Relaxed surfaces of Ni24Si5Fe3 (Pm-3m)

Miller indices refer to the conventional cell with roughly a = 7.0 Å. A slab's termination, or an adsorbate's site, needn't be the most stable one. Unless it was free, the lattice is the bulk crystal's, which may come from another functional.

A (111) slab (9 Fe, 72 Ni and 15 Si atoms, net moment 59.5 μB), relaxed in r2SCAN with the first 32 atoms held:
96
Lattice="9.8573 0 0 4.9286 8.5367 0 0 0 24.2121" pbc="T T F"
Si 0 0 11.105
Ni 2.466 0 11.105
Si 4.929 0 11.105
Ni 7.392 0 11.105
Ni 1.233 2.135 11.105
Ni 3.703 2.138 11.115
Ni 6.154 2.138 11.115
Ni 8.624 2.135 11.105
Si 2.464 4.268 11.105
Ni 4.929 4.261 11.115
Si 7.393 4.268 11.105
Ni 9.857 4.276 11.094
Ni 3.696 6.401 11.105
Ni 6.162 6.401 11.105
Ni 8.631 6.399 11.094
Ni 11.083 6.399 11.094
Ni 1.233 0.712 13.118
Ni 3.703 0.722 13.117
Ni 6.154 0.722 13.117
Ni 8.624 0.712 13.118
Ni 2.477 2.846 13.117
Si 4.929 2.846 13.117
Ni 7.38 2.846 13.117
Fe 9.857 2.846 13.117
Ni 3.703 4.969 13.117
Ni 6.154 4.969 13.117
Ni 8.624 4.979 13.116
Ni 11.09 4.979 13.116
Ni 4.929 7.113 13.118
Fe 7.393 7.114 13.117
Ni 9.857 7.115 13.116
Fe 12.322 7.114 13.117
Ni 1.229 0.71 7.086
Ni 3.699 0.706 7.094
Ni 6.158 0.706 7.094
Ni 8.628 0.71 7.086
Si 4.929 2.846 7.145
Si 9.857 2.835 7.129
Ni 2.461 2.851 7.094
Ni 7.397 2.851 7.094
Ni 3.69 4.98 7.094
Ni 6.167 4.98 7.094
Ni 8.641 4.989 7.123
Ni 11.073 4.989 7.123
Ni 4.929 7.117 7.086
Si 7.384 7.119 7.129
Ni 9.857 7.095 7.123
Si 12.331 7.119 7.129
Fe 2.467 1.424 9.053
Ni 4.929 1.411 9.106
Fe 7.39 1.424 9.053
Ni 9.857 1.418 9.101
Ni 3.686 3.563 9.106
Ni 6.171 3.563 9.106
Ni 8.627 3.572 9.105
Ni 11.087 3.572 9.105
Fe 4.929 5.688 9.053
Ni 7.407 5.685 9.105
Si 9.857 5.691 9.066
Ni 12.307 5.685 9.105
Ni 6.156 7.828 9.101
Ni 8.638 7.816 9.105
Ni 11.077 7.816 9.105
Ni 13.558 7.828 9.101
Si 2.46 1.42 15.131
Ni 4.929 1.424 15.116
Si 7.397 1.42 15.131
Ni 9.857 1.415 15.116
Ni 3.698 3.556 15.116
Ni 6.16 3.556 15.116
Ni 8.616 3.555 15.139
Ni 11.099 3.555 15.139
Si 4.929 5.696 15.131
Ni 7.387 5.684 15.139
Si 9.857 5.691 15.122
Ni 12.328 5.684 15.139
Ni 6.154 7.829 15.116
Ni 8.628 7.834 15.139
Ni 11.086 7.834 15.139
Ni 13.56 7.829 15.116
Ni 2.437 0.02 17.095
Ni 7.42 0.02 17.095
Ni 1.236 2.101 17.095
Ni 3.673 2.12 17.079
Ni 6.184 2.12 17.079
Ni 8.622 2.101 17.095
Ni 4.929 4.296 17.079
Ni 9.857 4.292 17.085
Ni 3.727 6.416 17.095
Ni 6.13 6.416 17.095
Ni 8.646 6.391 17.085
Ni 11.069 6.391 17.085
Si 0 0 17.16
Fe 4.929 0.007 17.193
Fe 2.47 4.265 17.193
Fe 7.387 4.265 17.193

A (100) slab (6 Fe, 48 Ni and 10 Si atoms, net moment 39.1 μB), relaxed in r2SCAN with the first 32 atoms held:
64
Lattice="6.9702 0 0 0 6.9702 0 0 0 26.3468" pbc="T T F"
Si 0 0 10.555
Fe 3.485 0 10.555
Ni 1.742 1.742 10.555
Ni 5.229 1.742 10.555
Fe 0 3.485 10.555
Si 3.485 3.485 10.555
Ni 1.742 5.229 10.555
Ni 5.229 5.229 10.555
Ni 1.734 0 12.307
Ni 5.237 0 12.307
Ni 0 1.734 12.307
Ni 3.485 1.742 12.299
Ni 1.742 3.485 12.299
Ni 5.229 3.485 12.299
Ni 0 5.237 12.307
Ni 3.485 5.229 12.299
Si 0 0 14.04
Si 3.485 0 14.04
Ni 1.734 1.734 14.04
Ni 5.237 1.734 14.04
Si 0 3.485 14.04
Fe 3.485 3.485 14.04
Ni 1.734 5.237 14.04
Ni 5.237 5.237 14.04
Ni 1.734 0 15.774
Ni 5.237 0 15.774
Ni 0 1.734 15.774
Ni 3.485 1.742 15.782
Ni 1.742 3.485 15.782
Ni 5.229 3.485 15.782
Ni 0 5.237 15.774
Ni 3.485 5.229 15.782
Ni 1.659 1.659 7.046
Ni 5.311 1.659 7.046
Fe 3.485 3.485 6.993
Ni 1.659 5.311 7.046
Ni 5.311 5.311 7.046
Si 0 0 7.189
Si 3.485 0 7.216
Si 0 3.485 7.216
Ni 1.735 0 8.838
Ni 5.235 0 8.838
Ni 0 1.735 8.838
Ni 3.485 1.77 8.756
Ni 1.77 3.485 8.756
Ni 5.2 3.485 8.756
Ni 0 5.235 8.838
Ni 3.485 5.2 8.756
Si 0 0 17.548
Ni 1.739 1.739 17.511
Ni 5.231 1.739 17.511
Si 3.485 3.485 17.521
Ni 1.739 5.231 17.511
Ni 5.231 5.231 17.511
Fe 3.485 0 17.59
Fe 0 3.485 17.59
Ni 1.722 0 19.195
Ni 5.248 0 19.195
Ni 0 1.722 19.195
Ni 3.485 1.77 19.187
Ni 1.77 3.485 19.187
Ni 5.2 3.485 19.187
Ni 0 5.248 19.195
Ni 3.485 5.2 19.187

A (110) slab (9 Fe, 72 Ni and 15 Si atoms, net moment 59.6 μB), relaxed in r2SCAN with the first 40 atoms held:
96
Lattice="6.9702 0 0 0 9.8573 0 0 0 28.94" pbc="T T F"
Ni 0 0 12.024
Ni 3.485 0 12.013
Si 0 2.464 12.011
Fe 3.485 2.464 12.011
Ni 0 4.929 11.999
Ni 3.485 4.929 12.01
Si 0 7.393 12.011
Fe 3.485 7.393 12.011
Ni 1.734 1.226 13.25
Ni 5.237 1.226 13.25
Ni 1.742 3.696 13.243
Ni 5.229 3.696 13.243
Ni 1.742 6.162 13.243
Ni 5.229 6.162 13.243
Ni 1.734 8.631 13.25
Ni 5.237 8.631 13.25
Si 0 0 14.476
Si 3.485 0 14.476
Ni 0 2.452 14.476
Ni 3.485 2.463 14.476
Fe 0 4.929 14.476
Si 3.485 4.929 14.476
Ni 0 7.406 14.476
Ni 3.485 7.394 14.476
Ni 1.734 1.226 15.701
Ni 5.237 1.226 15.701
Ni 1.742 3.696 15.709
Ni 5.229 3.696 15.709
Ni 1.742 6.162 15.709
Ni 5.229 6.162 15.709
Ni 1.734 8.631 15.701
Ni 5.237 8.631 15.701
Ni 0 0 16.927
Ni 3.485 0 16.939
Si 0 2.464 16.94
Fe 3.485 2.464 16.94
Ni 3.485 4.929 16.941
Si 0 7.393 16.94
Fe 3.485 7.393 16.94
Ni 0 4.929 16.953
Ni 0 0 7.135
Ni 0 4.929 7.182
Si 0 2.446 7.325
Si 0 7.411 7.325
Ni 1.764 1.232 8.329
Ni 5.206 1.232 8.329
Ni 1.728 3.712 8.348
Ni 5.243 3.712 8.348
Ni 1.728 6.145 8.348
Ni 5.243 6.145 8.348
Ni 1.764 8.625 8.329
Ni 5.206 8.625 8.329
Fe 0 0 9.504
Si 3.485 0 9.475
Ni 3.485 2.471 9.517
Si 0 4.929 9.525
Si 3.485 4.929 9.464
Ni 3.485 7.386 9.517
Ni 0 2.475 9.639
Ni 0 7.382 9.639
Ni 1.755 1.229 10.784
Ni 5.215 1.229 10.784
Ni 1.746 3.706 10.779
Ni 5.224 3.706 10.779
Ni 1.746 6.151 10.779
Ni 5.224 6.151 10.779
Ni 1.755 8.628 10.784
Ni 5.215 8.628 10.784
Ni 1.734 1.231 18.162
Ni 5.236 1.231 18.162
Ni 1.725 3.706 18.168
Ni 5.245 3.706 18.168
Ni 1.725 6.152 18.168
Ni 5.245 6.152 18.168
Ni 1.734 8.626 18.162
Ni 5.236 8.626 18.162
Si 3.485 0 19.351
Ni 0 2.468 19.399
Ni 3.485 2.478 19.416
Si 3.485 4.929 19.358
Ni 0 7.389 19.399
Ni 3.485 7.38 19.416
Fe 0 0 19.491
Si 0 4.929 19.519
Ni 1.755 1.231 20.6
Ni 5.215 1.231 20.6
Ni 1.726 3.705 20.605
Ni 5.244 3.705 20.605
Ni 1.726 6.152 20.605
Ni 5.244 6.152 20.605
Ni 1.755 8.626 20.6
Ni 5.215 8.626 20.6
Ni 3.485 4.929 21.65
Ni 3.485 0 21.664
Fe 3.485 2.478 21.808
Fe 3.485 7.38 21.808
